Relaxed structures: Fm-3m SrO(100) on Pnma GeS(100)

6 cells of SrO(100) on 5 of GeS(100), with [011] along [010]; the film is strained by +0.9% and −1.1% in the plane and +0.3% along its normal. The learned potential PET-MAD placed the film on the substrate, for up to three pairs of terminations. DFT then relaxed up to 6 Å on each side of the interface, with the rest of the substrate held and the rest of the film rigid, and the same atoms of each slab alone.

The interface (50 Ge, 42 O, 50 S and 42 Sr atoms), relaxed in r2SCAN+rVV10:
184
Lattice="3.6021 0 0 0 22.0465 0 0 0 56" pbc="T T F"
Ge 2.701 2.646 6.869
Ge 2.701 7.055 6.869
Ge 2.701 11.465 6.869
Ge 2.701 15.874 6.869
Ge 2.701 20.283 6.869
S 0.903 4.247 7.179
S 0.903 8.656 7.179
S 0.903 13.065 7.179
S 0.903 17.475 7.179
S 0.903 21.884 7.179
S 2.705 2.056 9.21
S 2.705 6.465 9.21
S 2.705 10.875 9.21
S 2.705 15.284 9.21
S 2.705 19.693 9.21
Ge 0.904 0.457 9.512
Ge 0.904 4.867 9.512
Ge 0.904 9.276 9.512
Ge 0.904 13.685 9.512
Ge 0.904 18.095 9.512
Ge 2.702 3.83 12.233
Ge 2.702 8.239 12.233
Ge 2.702 12.649 12.233
Ge 2.702 17.058 12.233
Ge 2.702 21.468 12.233
S 0.9 2.235 12.529
S 0.9 6.644 12.529
S 0.9 11.054 12.529
S 0.9 15.463 12.529
S 0.9 19.872 12.529
S 2.702 0.03 14.598
S 2.702 4.44 14.598
S 2.702 8.849 14.598
S 2.702 13.258 14.598
S 2.702 17.668 14.598
Ge 0.9 1.626 14.894
Ge 0.9 6.035 14.894
Ge 0.9 10.444 14.894
Ge 0.9 14.854 14.894
Ge 0.9 19.263 14.894
Ge 2.702 2.784 17.493
Ge 2.702 7.193 17.493
Ge 2.702 11.602 17.493
Ge 2.702 16.012 17.493
Ge 2.702 20.421 17.493
S 0.9 4.379 17.788
S 0.9 8.788 17.788
S 0.9 13.198 17.788
S 0.9 17.607 17.788
S 0.9 22.016 17.788
S 2.702 2.174 19.858
S 2.702 6.584 19.858
S 2.702 10.993 19.858
S 2.702 15.402 19.858
S 2.702 19.811 19.858
Ge 0.9 0.579 20.153
Ge 0.9 4.988 20.153
Ge 0.9 9.398 20.153
Ge 0.9 13.807 20.153
Ge 0.9 18.216 20.153
Ge 2.702 3.83 22.752
Ge 2.702 8.239 22.752
Ge 2.702 12.649 22.752
Ge 2.702 17.058 22.752
Ge 2.702 21.468 22.752
S 0.9 2.235 23.047
S 0.9 6.644 23.047
S 0.9 11.054 23.047
S 0.9 15.463 23.047
S 0.9 19.872 23.047
S 2.702 0.03 25.117
S 2.702 4.44 25.117
S 2.702 8.849 25.117
S 2.702 13.258 25.117
S 2.702 17.668 25.117
Ge 0.9 1.626 25.413
Ge 0.9 6.035 25.413
Ge 0.9 10.444 25.413
Ge 0.9 14.854 25.413
Ge 0.9 19.263 25.413
Ge 2.706 3.033 27.99
Ge 2.705 11.478 28.053
Ge 2.705 15.962 28.102
Ge 2.705 20.528 28.055
S 0.905 4.525 28.33
Ge 2.707 6.992 28.253
S 0.906 8.657 28.348
S 0.904 13.102 28.258
S 0.904 0.056 28.367
S 0.904 17.573 28.361
S 2.706 10.912 30.449
S 2.705 15.263 30.447
S 2.706 19.844 30.429
S 2.707 2.265 30.466
Ge 0.905 13.601 30.612
Ge 0.906 0.72 30.704
S 2.708 6.713 30.746
Ge 0.906 9.253 30.676
Ge 0.905 18.251 30.65
Ge 0.909 5.245 31.548
O 0.912 5.692 33.354
Sr 2.712 3.365 33.558
Sr 2.714 7.651 33.609
Sr 2.714 11.214 33.642
Sr 2.712 21.869 33.568
O 0.911 1.789 33.748
Sr 2.714 14.798 33.686
Sr 2.713 18.331 33.68
O 0.913 9.326 33.779
O 0.913 12.952 33.795
O 0.912 16.552 33.846
O 0.911 20.167 33.798
O 2.713 3.73 36.071
Sr 0.912 5.538 36.149
O 2.714 7.342 36.122
O 2.713 0.028 36.202
Sr 0.912 1.788 36.212
Sr 0.913 9.281 36.236
O 2.714 11.052 36.227
Sr 0.913 12.931 36.248
O 2.713 18.4 36.242
Sr 0.912 20.202 36.237
O 2.714 14.726 36.251
Sr 0.912 16.565 36.266
Sr 2.713 0.028 38.792
O 0.912 1.865 38.792
Sr 2.713 3.702 38.792
O 0.912 5.539 38.792
Sr 2.713 7.377 38.792
O 0.912 9.214 38.792
Sr 2.713 11.051 38.792
O 0.912 12.888 38.792
Sr 2.713 14.725 38.792
O 0.912 16.563 38.792
Sr 2.713 18.4 38.792
O 0.912 20.237 38.792
O 2.713 0.028 41.373
Sr 0.912 1.865 41.373
O 2.713 3.702 41.373
Sr 0.912 5.539 41.373
O 2.713 7.377 41.373
Sr 0.912 9.214 41.373
O 2.713 11.051 41.373
Sr 0.912 12.888 41.373
O 2.713 14.725 41.373
Sr 0.912 16.563 41.373
O 2.713 18.4 41.373
Sr 0.912 20.237 41.373
Sr 2.713 0.028 43.955
O 0.912 1.865 43.955
Sr 2.713 3.702 43.955
O 0.912 5.539 43.955
Sr 2.713 7.377 43.955
O 0.912 9.214 43.955
Sr 2.713 11.051 43.955
O 0.912 12.888 43.955
Sr 2.713 14.725 43.955
O 0.912 16.563 43.955
Sr 2.713 18.4 43.955
O 0.912 20.237 43.955
O 2.712 0.029 46.534
Sr 0.913 1.867 46.536
O 2.712 3.703 46.534
Sr 0.913 5.541 46.536
O 2.712 7.378 46.534
Sr 0.913 9.216 46.536
O 2.712 11.052 46.534
Sr 0.913 12.89 46.536
O 2.712 14.726 46.534
Sr 0.913 16.564 46.536
O 2.712 18.401 46.534
Sr 0.913 20.239 46.536
O 0.911 1.861 49.015
O 0.911 5.535 49.015
O 0.911 9.209 49.015
O 0.911 12.884 49.015
O 0.911 16.558 49.015
O 0.911 20.233 49.015
Sr 2.713 0.028 49.087
Sr 2.713 3.702 49.087
Sr 2.713 7.377 49.087
Sr 2.713 11.051 49.087
Sr 2.713 14.725 49.087
Sr 2.713 18.4 49.087

The strained slab of Fm-3m SrO(100) alone (42 O and 42 Sr atoms), relaxed in r2SCAN+rVV10:
84
Lattice="3.6021 0 0 0 22.0465 0 0 0 28.8" pbc="T T F"
Sr 2.719 0.032 6.704
Sr 2.719 3.707 6.704
Sr 2.719 7.381 6.704
Sr 2.719 11.056 6.704
Sr 2.719 14.73 6.704
Sr 2.719 18.404 6.704
O 0.918 1.868 6.762
O 0.918 5.543 6.762
O 0.918 9.217 6.762
O 0.918 12.891 6.762
O 0.918 16.566 6.762
O 0.918 20.24 6.762
O 2.719 0.033 9.223
Sr 0.918 1.87 9.249
O 2.719 3.707 9.223
Sr 0.918 5.544 9.249
O 2.719 7.381 9.223
Sr 0.918 9.219 9.249
O 2.719 11.056 9.223
Sr 0.918 12.893 9.249
O 2.719 14.73 9.223
Sr 0.918 16.567 9.249
O 2.719 18.405 9.223
Sr 0.918 20.242 9.249
Sr 2.72 0.033 11.819
O 0.918 1.87 11.819
Sr 2.72 3.707 11.819
O 0.918 5.544 11.819
Sr 2.72 7.381 11.819
O 0.918 9.219 11.819
Sr 2.72 11.056 11.819
O 0.918 12.893 11.819
Sr 2.72 14.73 11.819
O 0.918 16.568 11.819
Sr 2.72 18.405 11.819
O 0.918 20.242 11.819
O 2.72 0.033 14.4
Sr 0.918 1.87 14.4
O 2.72 3.707 14.4
Sr 0.918 5.544 14.4
O 2.72 7.381 14.4
Sr 0.918 9.219 14.4
O 2.72 11.056 14.4
Sr 0.918 12.893 14.4
O 2.72 14.73 14.4
Sr 0.918 16.568 14.4
O 2.72 18.405 14.4
Sr 0.918 20.242 14.4
Sr 2.72 0.033 16.981
O 0.918 1.87 16.981
Sr 2.72 3.707 16.981
O 0.918 5.544 16.981
Sr 2.72 7.381 16.981
O 0.918 9.219 16.981
Sr 2.72 11.056 16.981
O 0.918 12.893 16.981
Sr 2.72 14.73 16.981
O 0.918 16.568 16.981
Sr 2.72 18.405 16.981
O 0.918 20.242 16.981
O 2.718 0.034 19.561
Sr 0.919 1.871 19.562
O 2.718 3.708 19.561
Sr 0.919 5.546 19.562
O 2.718 7.382 19.561
Sr 0.919 9.22 19.562
O 2.718 11.057 19.561
Sr 0.919 12.895 19.562
O 2.718 14.731 19.561
Sr 0.919 16.569 19.562
O 2.718 18.406 19.561
Sr 0.919 20.244 19.562
O 0.917 1.865 22.042
O 0.917 5.54 22.042
O 0.917 9.214 22.042
O 0.917 12.889 22.042
O 0.917 16.563 22.042
O 0.917 20.238 22.042
Sr 2.719 0.033 22.113
Sr 2.719 3.707 22.113
Sr 2.719 7.381 22.113
Sr 2.719 11.056 22.113
Sr 2.719 14.73 22.113
Sr 2.719 18.405 22.113
